Relaxed structures from a DFT study of Au on Nb's site at the top of the slip by 1/2[1-11] on (110) in Nb (Im-3m)

They can include metastable forms and reference structures, such as a clean host or a free molecule. Learned potentials proposed many of the starting structures, and made any amorphous part.

A guest at one site (AuNb107), relaxed in r2SCAN with the slip held:
108
Lattice="7.6295 -5.3949 0 1.9074 10.7897 0 -1.4305 0 21.1812" pbc="T T T"
Nb 5.722 -4.048 1.072
Nb 4.774 -1.356 1.073
Nb 7.625 -1.35 1.085
Nb 1.914 -1.349 1.074
Nb 3.821 1.344 1.083
Nb 0.959 1.351 1.071
Nb 6.679 1.352 1.097
Nb 2.852 4.047 1.097
Nb 8.584 4.048 1.076
Nb 5.713 4.052 1.086
Nb 1.908 6.744 1.091
Nb 4.763 6.745 1.08
Nb 3.819 -2.701 3.394
Nb 6.685 -2.711 3.435
Nb 0.003 -0.002 3.414
Nb 2.872 -0.003 3.426
Nb 5.731 -0.016 3.437
Nb 1.92 2.713 3.408
Nb 4.764 2.7 3.431
Nb 7.61 2.685 3.407
Nb 0.949 5.399 3.44
Nb 3.803 5.413 3.441
Nb 6.67 5.394 3.426
Nb 2.858 8.102 3.438
Nb 5.717 -4.038 5.73
Nb 1.923 -1.363 5.73
Nb 4.787 -1.363 5.746
Nb 3.833 1.34 5.746
Nb 0.999 1.356 5.684
Nb 8.539 4.039 5.683
Nb 5.697 4.055 5.749
Nb 7.633 -1.359 5.774
Nb 6.681 1.364 5.765
Nb 2.847 4.037 5.764
Nb 1.9 6.758 5.775
Nb 4.758 6.752 5.751
Au 0.002 -0.005 7.94
Nb 3.82 -2.701 8.085
Nb 6.704 -2.689 8.12
Nb 2.922 -0.05 8.054
Nb 5.743 0.018 8.119
Nb 1.897 2.627 8.094
Nb 4.765 2.7 8.095
Nb 7.639 2.77 8.091
Nb 0.947 5.401 8.129
Nb 3.787 5.384 8.122
Nb 6.621 5.434 8.059
Nb 2.838 8.085 8.112
Nb 1.399 0.033 10.512
Nb 8.14 5.371 10.513
Nb 5.25 -2.703 10.578
Nb 4.255 0.012 10.588
Nb 7.139 -0.012 10.621
Nb 0.474 2.747 10.628
Nb 3.335 2.721 10.592
Nb 6.213 2.674 10.59
Nb 2.393 5.397 10.622
Nb 5.281 5.383 10.586
Nb 1.432 8.039 10.623
Nb 4.281 8.102 10.574
Nb 6.188 -1.353 12.937
Nb 3.327 -1.347 12.923
Nb -0.486 1.335 12.908
Nb 2.38 1.342 12.922
Nb 5.238 1.349 12.932
Nb 1.434 4.044 12.946
Nb 4.307 4.044 12.932
Nb 7.156 4.052 12.919
Nb 0.478 6.742 12.947
Nb 3.349 6.748 12.939
Nb 6.206 6.744 12.923
Nb 2.385 9.458 12.907
Nb 5.244 -2.699 15.237
Nb 1.427 0.003 15.241
Nb 4.288 0.003 15.243
Nb 0.48 2.695 15.244
Nb 5.248 5.391 15.243
Nb 8.108 5.394 15.238
Nb 1.431 8.095 15.245
Nb 4.285 8.094 15.237
Nb 7.149 0 15.259
Nb 3.345 2.695 15.256
Nb 6.2 2.699 15.253
Nb 2.385 5.393 15.259
Nb 3.339 -1.348 17.579
Nb 6.198 -1.345 17.591
Nb -0.475 1.349 17.584
Nb 2.384 1.35 17.593
Nb 5.245 1.35 17.6
Nb 1.428 4.046 17.598
Nb 4.291 4.043 17.601
Nb 7.152 4.044 17.593
Nb 0.476 6.743 17.6
Nb 3.337 6.744 17.591
Nb 6.201 6.74 17.581
Nb 2.385 9.441 17.581
Nb 5.247 -2.701 19.915
Nb 1.434 -0.001 19.917
Nb 4.289 -0.006 19.932
Nb 7.147 0.002 19.931
Nb 0.477 2.699 19.926
Nb 3.337 2.698 19.933
Nb 6.199 2.698 19.934
Nb 2.381 5.401 19.936
Nb 5.246 5.394 19.923
Nb 8.11 5.393 19.918
Nb 1.433 8.096 19.924
Nb 4.293 8.09 19.918

A guest at one site (AuNb107), relaxed in r2SCAN with the slip held:
108
Lattice="7.6295 -5.3949 0 1.9074 10.7897 0 -1.4305 0 21.1812" pbc="T T T"
Nb 5.73 -4.046 1.097
Nb 7.626 -1.353 1.09
Nb 1.915 -1.346 1.096
Nb 4.769 -1.349 1.055
Nb 0.958 1.348 1.081
Nb 3.807 1.347 1.094
Nb 6.67 1.348 1.089
Nb 5.717 4.048 1.089
Nb 8.575 4.031 1.064
Nb 2.866 4.061 1.062
Nb 1.908 6.744 1.084
Nb 4.773 6.747 1.091
Nb 3.823 -2.693 3.43
Nb 6.689 -2.71 3.425
Nb -0.019 -0.024 3.371
Nb 2.847 0.013 3.427
Nb 5.718 -0.005 3.427
Nb 1.92 2.719 3.371
Nb 4.763 2.698 3.429
Nb 7.635 2.703 3.432
Nb 0.952 5.388 3.424
Nb 3.811 5.39 3.431
Nb 6.68 5.394 3.431
Nb 2.865 8.1 3.427
Nb 5.684 -4.054 5.741
Nb 1.919 -1.374 5.741
Nb 4.768 -1.348 5.738
Nb 7.617 -1.323 5.738
Au 0.957 1.35 5.731
Nb 3.852 1.357 5.738
Nb 6.682 1.35 5.743
Nb 2.85 4.033 5.747
Nb 8.594 4.058 5.749
Nb 1.908 6.742 5.739
Nb 4.761 6.742 5.747
Nb 5.722 4.046 5.753
Nb 3.819 -2.67 8.069
Nb 6.69 -2.716 8.071
Nb -0.012 -0.048 8.103
Nb 2.846 0.018 8.069
Nb 5.719 -0.025 8.065
Nb 1.92 2.744 8.109
Nb 4.762 2.694 8.09
Nb 7.632 2.689 8.08
Nb 0.953 5.382 8.085
Nb 3.811 5.405 8.083
Nb 6.682 5.399 8.091
Nb 2.863 8.103 8.083
Nb 5.242 -2.689 10.58
Nb 1.429 -0.014 10.57
Nb 4.293 -0.002 10.575
Nb 7.141 0.018 10.58
Nb 0.471 2.709 10.574
Nb 3.345 2.681 10.603
Nb 6.205 2.712 10.586
Nb 2.38 5.373 10.588
Nb 5.245 5.388 10.586
Nb 8.102 5.41 10.6
Nb 1.437 8.103 10.587
Nb 4.301 8.075 10.581
Nb 3.339 -1.35 12.928
Nb 6.194 -1.34 12.929
Nb 2.377 1.34 12.933
Nb -0.475 1.357 12.932
Nb 5.239 1.353 12.933
Nb 1.424 4.046 12.921
Nb 4.291 4.047 12.939
Nb 7.16 4.044 12.935
Nb 0.477 6.745 12.929
Nb 3.342 6.736 12.93
Nb 6.203 6.744 12.935
Nb 2.39 9.438 12.926
Nb 5.244 -2.694 15.249
Nb 1.432 -0.005 15.245
Nb 4.287 0.001 15.248
Nb 7.147 0.008 15.245
Nb 0.473 2.702 15.245
Nb 3.336 2.7 15.25
Nb 2.382 5.394 15.247
Nb 8.112 5.394 15.248
Nb 1.434 8.086 15.249
Nb 4.297 8.087 15.247
Nb 6.2 2.699 15.252
Nb 5.248 5.393 15.252
Nb 3.339 -1.348 17.595
Nb 6.196 -1.345 17.586
Nb -0.476 1.347 17.592
Nb 5.238 1.35 17.599
Nb 2.381 1.354 17.586
Nb 1.425 4.05 17.588
Nb 4.288 4.049 17.593
Nb 7.158 4.043 17.594
Nb 0.478 6.742 17.589
Nb 3.344 6.745 17.599
Nb 6.202 6.74 17.593
Nb 2.39 9.434 17.59
Nb 5.249 -2.701 19.924
Nb 1.433 -0.001 19.923
Nb 4.29 0.002 19.93
Nb 7.145 0.001 19.928
Nb 0.475 2.701 19.918
Nb 3.333 2.699 19.93
Nb 6.197 2.701 19.935
Nb 2.38 5.394 19.932
Nb 5.247 5.397 19.932
Nb 8.108 5.388 19.921
Nb 1.435 8.091 19.932
Nb 4.298 8.091 19.933

A guest at one site (AuNb107), relaxed in r2SCAN with the slip held:
108
Lattice="7.6295 -5.3949 0 1.9074 10.7897 0 -1.4305 0 21.1812" pbc="T T T"
Nb 0.974 1.366 1.041
Nb 8.561 4.025 1.039
Nb 5.736 -4.054 1.085
Nb 4.77 -1.358 1.083
Nb 7.63 -1.355 1.084
Nb 1.898 -1.344 1.087
Nb 3.812 1.34 1.086
Nb 6.679 1.358 1.093
Nb 2.854 4.041 1.094
Nb 5.721 4.055 1.089
Nb 1.906 6.752 1.088
Nb 4.772 6.753 1.085
Nb 3.817 -2.7 3.415
Nb 6.676 -2.664 3.418
Au -0.001 -0.001 3.405
Nb 2.903 -0.004 3.413
Nb 5.73 0.002 3.425
Nb 1.909 2.688 3.425
Nb 4.767 2.697 3.432
Nb 7.627 2.709 3.426
Nb 0.952 5.397 3.429
Nb 3.805 5.394 3.426
Nb 6.635 5.396 3.415
Nb 2.865 8.06 3.421
Nb 5.731 -4.053 5.721
Nb 4.78 -1.361 5.726
Nb 7.638 -1.36 5.743
Nb 1.902 -1.345 5.724
Nb 3.82 1.337 5.739
Nb 6.678 1.357 5.74
Nb 2.853 4.04 5.741
Nb 5.715 4.058 5.74
Nb 1.898 6.759 5.745
Nb 4.758 6.753 5.727
Nb 0.98 1.364 5.766
Nb 8.562 4.031 5.769
Nb 3.815 -2.699 8.09
Nb 6.689 -2.709 8.071
Nb 0.003 -0.001 8.066
Nb 2.869 -0.027 8.059
Nb 5.731 -0.008 8.085
Nb 1.931 2.682 8.108
Nb 4.769 2.697 8.091
Nb 7.604 2.72 8.106
Nb 0.951 5.396 8.094
Nb 3.807 5.401 8.084
Nb 6.671 5.423 8.06
Nb 2.844 8.099 8.071
Nb 5.246 -2.7 10.575
Nb 1.424 0.013 10.575
Nb 4.279 0.008 10.577
Nb 7.148 -0.006 10.596
Nb 0.469 2.707 10.587
Nb 3.338 2.713 10.597
Nb 6.203 2.679 10.597
Nb 2.387 5.4 10.593
Nb 5.257 5.385 10.578
Nb 8.112 5.385 10.575
Nb 1.44 8.087 10.589
Nb 4.29 8.094 10.572
Nb 3.334 -1.347 12.923
Nb 6.193 -1.348 12.931
Nb -0.481 1.349 12.927
Nb 2.381 1.349 12.93
Nb 5.244 1.35 12.934
Nb 1.429 4.045 12.94
Nb 4.292 4.048 12.933
Nb 7.158 4.044 12.933
Nb 0.481 6.739 12.941
Nb 3.344 6.745 12.929
Nb 6.199 6.743 12.924
Nb 2.387 9.443 12.926
Nb 5.243 -2.694 15.241
Nb 1.43 0.002 15.241
Nb 0.474 2.7 15.249
Nb 5.248 5.392 15.245
Nb 8.109 5.394 15.246
Nb 1.433 8.088 15.248
Nb 4.292 8.091 15.244
Nb 4.286 0 15.25
Nb 7.151 0.001 15.254
Nb 3.337 2.698 15.25
Nb 6.202 2.697 15.255
Nb 2.387 5.394 15.259
Nb 3.339 -1.349 17.59
Nb 6.194 -1.349 17.598
Nb -0.475 1.35 17.585
Nb 2.383 1.344 17.596
Nb 5.245 1.355 17.603
Nb 1.427 4.042 17.604
Nb 7.154 4.046 17.591
Nb 4.293 4.052 17.6
Nb 0.479 6.744 17.601
Nb 3.338 6.743 17.595
Nb 6.202 6.744 17.585
Nb 2.385 9.438 17.587
Nb 5.246 -2.704 19.937
Nb 1.429 -0.009 19.937
Nb 4.289 0 19.938
Nb 7.148 0.002 19.934
Nb 0.487 2.704 19.911
Nb 3.334 2.698 19.931
Nb 6.186 2.692 19.912
Nb 2.382 5.396 19.94
Nb 5.25 5.403 19.94
Nb 8.11 5.393 19.929
Nb 1.435 8.098 19.94
Nb 4.295 8.091 19.901

A guest at one site (AuNb107), relaxed in r2SCAN with the slip held:
108
Lattice="7.6295 -5.3949 0 1.9074 10.7897 0 -1.4305 0 21.1812" pbc="T T T"
Nb 5.679 -4.045 1.078
Nb 1.919 -1.389 1.08
Nb 4.768 -1.347 1.081
Nb 7.617 -1.31 1.077
Au 0.954 1.349 1.082
Nb 3.858 1.35 1.077
Nb 6.682 1.356 1.082
Nb 2.854 4.033 1.079
Nb 5.723 4.046 1.079
Nb 8.591 4.058 1.079
Nb 1.907 6.742 1.079
Nb 4.761 6.736 1.082
Nb 3.816 -2.691 3.416
Nb 6.684 -2.705 3.41
Nb 2.851 0.009 3.41
Nb 5.718 -0.007 3.415
Nb 4.768 2.695 3.416
Nb 7.637 2.704 3.415
Nb 0.951 5.388 3.419
Nb 3.808 5.387 3.413
Nb 6.68 5.4 3.418
Nb 2.862 8.097 3.42
Nb -0.016 -0.018 3.451
Nb 1.924 2.717 3.455
Nb 5.726 -4.041 5.726
Nb 7.626 -1.354 5.727
Nb 1.908 -1.344 5.728
Nb 0.952 1.35 5.731
Nb 3.812 1.347 5.723
Nb 6.674 1.347 5.731
Nb 5.724 4.047 5.739
Nb 1.907 6.742 5.738
Nb 4.771 6.744 5.732
Nb 4.767 -1.35 5.76
Nb 8.578 4.037 5.755
Nb 2.869 4.055 5.754
Nb 3.815 -2.695 8.084
Nb 6.68 -2.699 8.084
Nb 0.001 -0.004 8.087
Nb 2.859 0.003 8.081
Nb 5.719 -0.003 8.084
Nb 1.908 2.703 8.086
Nb 4.768 2.696 8.082
Nb 7.629 2.701 8.08
Nb 0.945 5.399 8.081
Nb 3.814 5.392 8.08
Nb 6.678 5.393 8.082
Nb 2.868 8.09 8.081
Nb 5.246 -2.696 10.586
Nb 1.431 -0.002 10.587
Nb 4.288 -0.001 10.586
Nb 7.152 0.002 10.584
Nb 0.475 2.7 10.587
Nb 3.34 2.697 10.587
Nb 6.199 2.699 10.586
Nb 2.386 5.395 10.586
Nb 5.246 5.395 10.586
Nb 8.106 5.395 10.59
Nb 1.43 8.091 10.586
Nb 4.292 8.09 10.584
Nb 3.337 -1.349 12.933
Nb 6.199 -1.347 12.929
Nb -0.477 1.349 12.936
Nb 5.242 1.348 12.935
Nb 2.382 1.35 12.929
Nb 1.431 4.048 12.931
Nb 4.292 4.047 12.931
Nb 7.154 4.044 12.934
Nb 0.476 6.742 12.929
Nb 3.341 6.746 12.935
Nb 6.202 6.743 12.93
Nb 2.383 9.439 12.931
Nb 5.248 -2.699 15.249
Nb 1.43 0 15.249
Nb 4.291 0 15.248
Nb 0.478 2.701 15.248
Nb 4.292 8.091 15.249
Nb 7.147 0.001 15.252
Nb 3.337 2.696 15.252
Nb 6.199 2.701 15.255
Nb 2.383 5.392 15.254
Nb 5.246 5.399 15.252
Nb 8.107 5.392 15.25
Nb 1.434 8.091 15.253
Nb 6.197 -1.352 17.606
Nb 3.34 -1.349 17.568
Nb -0.474 1.347 17.602
Nb 2.379 1.343 17.607
Nb 5.24 1.349 17.599
Nb 4.288 4.047 17.594
Nb 7.144 4.036 17.578
Nb 1.437 4.056 17.576
Nb 0.475 6.743 17.593
Nb 3.341 6.747 17.598
Nb 6.205 6.748 17.606
Nb 2.39 9.444 17.606
Nb 5.253 -2.702 19.936
Nb 1.423 0.005 19.939
Nb 4.289 -0.006 19.933
Nb 7.15 -0.006 19.927
Nb 0.492 2.714 19.893
Nb 3.334 2.692 19.929
Nb 6.203 2.706 19.934
Nb 2.38 5.389 19.933
Nb 5.249 5.4 19.929
Nb 8.09 5.375 19.891
Nb 1.432 8.099 19.927
Nb 4.295 8.1 19.935

A guest at one site (AuNb107), relaxed in r2SCAN with the slip held:
108
Lattice="7.6295 -5.3949 0 1.9074 10.7897 0 -1.4305 0 21.1812" pbc="T T T"
Nb 5.727 -4.039 1.074
Nb 1.893 -1.366 1.112
Nb 7.624 -1.357 1.072
Nb 4.76 -1.344 1.069
Nb 0.963 1.344 1.066
Nb 6.673 1.344 1.076
Nb 3.833 1.367 1.115
Nb 2.858 4.041 1.076
Nb 5.715 4.037 1.072
Nb 8.585 4.051 1.077
Nb 1.912 6.752 1.073
Nb 4.771 6.75 1.079
Nb 3.815 -2.693 3.41
Nb 6.677 -2.699 3.445
Nb 0.006 0.004 3.408
Nb 2.86 0 3.413
Nb 5.717 -0.003 3.407
Nb 1.905 2.693 3.409
Nb 4.774 2.706 3.435
Nb 7.631 2.696 3.421
Nb 0.951 5.394 3.415
Nb 3.815 5.395 3.419
Nb 6.679 5.395 3.416
Nb 2.855 8.086 3.434
Nb 5.722 -4.047 5.74
Nb 1.907 -1.35 5.742
Nb 4.767 -1.348 5.738
Nb 7.629 -1.349 5.738
Nb 0.954 1.349 5.739
Nb 3.814 1.349 5.741
Nb 6.675 1.345 5.737
Nb 2.858 4.047 5.735
Nb 5.721 4.043 5.733
Nb 8.584 4.048 5.738
Nb 1.909 6.747 5.734
Nb 4.774 6.745 5.736
Nb 3.814 -2.698 8.086
Nb 6.677 -2.699 8.083
Nb 0.001 -0.001 8.086
Nb 2.861 0.002 8.084
Nb 5.722 0.002 8.085
Nb 1.908 2.7 8.085
Nb 4.767 2.697 8.083
Nb 7.629 2.696 8.087
Nb 0.952 5.393 8.081
Nb 3.816 5.395 8.086
Nb 6.677 5.395 8.083
Nb 2.86 8.093 8.084
Nb 5.244 -2.696 10.588
Nb 1.431 -0.002 10.587
Nb 4.29 0.001 10.585
Nb 7.151 0 10.588
Nb 0.477 2.698 10.585
Nb 3.339 2.697 10.587
Nb 6.2 2.699 10.584
Nb 2.383 5.395 10.585
Nb 5.247 5.397 10.59
Nb 8.106 5.393 10.586
Nb 1.432 8.093 10.588
Nb 4.291 8.09 10.586
Nb 3.338 -1.349 12.932
Nb 6.199 -1.348 12.931
Nb -0.475 1.348 12.932
Nb 2.384 1.35 12.929
Nb 5.245 1.347 12.933
Nb 1.425 4.045 12.935
Nb 4.29 4.043 12.936
Nb 7.154 4.05 12.934
Nb 0.478 6.746 12.938
Nb 3.341 6.743 12.935
Nb 6.2 6.744 12.933
Nb 2.385 9.441 12.93
Nb 5.244 -2.696 15.226
Nb 3.344 2.704 15.237
Nb 6.197 2.699 15.25
Nb 1.425 8.084 15.236
Nb 1.432 0 15.258
Nb 4.286 -0.004 15.263
Nb 7.149 0 15.255
Nb 0.476 2.693 15.261
Nb 2.384 5.395 15.252
Nb 5.248 5.396 15.256
Nb 8.112 5.398 15.264
Nb 4.294 8.097 15.262
Nb 6.194 -1.356 17.596
Nb 3.328 -1.344 17.605
Nb -0.468 1.344 17.602
Nb 5.244 1.344 17.594
Nb 2.399 1.366 17.559
Nb 1.428 4.039 17.592
Nb 4.287 4.038 17.598
Nb 7.156 4.051 17.595
Nb 3.341 6.748 17.595
Nb 0.484 6.753 17.599
Nb 6.204 6.752 17.599
Nb 2.366 9.423 17.556
Nb 5.245 -2.697 19.926
Au 1.431 0 19.926
Nb 4.335 0.002 19.926
Nb 7.159 0.005 19.924
Nb 0.467 2.738 19.926
Nb 3.331 2.685 19.925
Nb 6.199 2.697 19.926
Nb 2.384 5.395 19.926
Nb 5.239 5.39 19.928
Nb 8.063 5.393 19.926
Nb 1.437 8.105 19.927
Nb 4.301 8.052 19.926
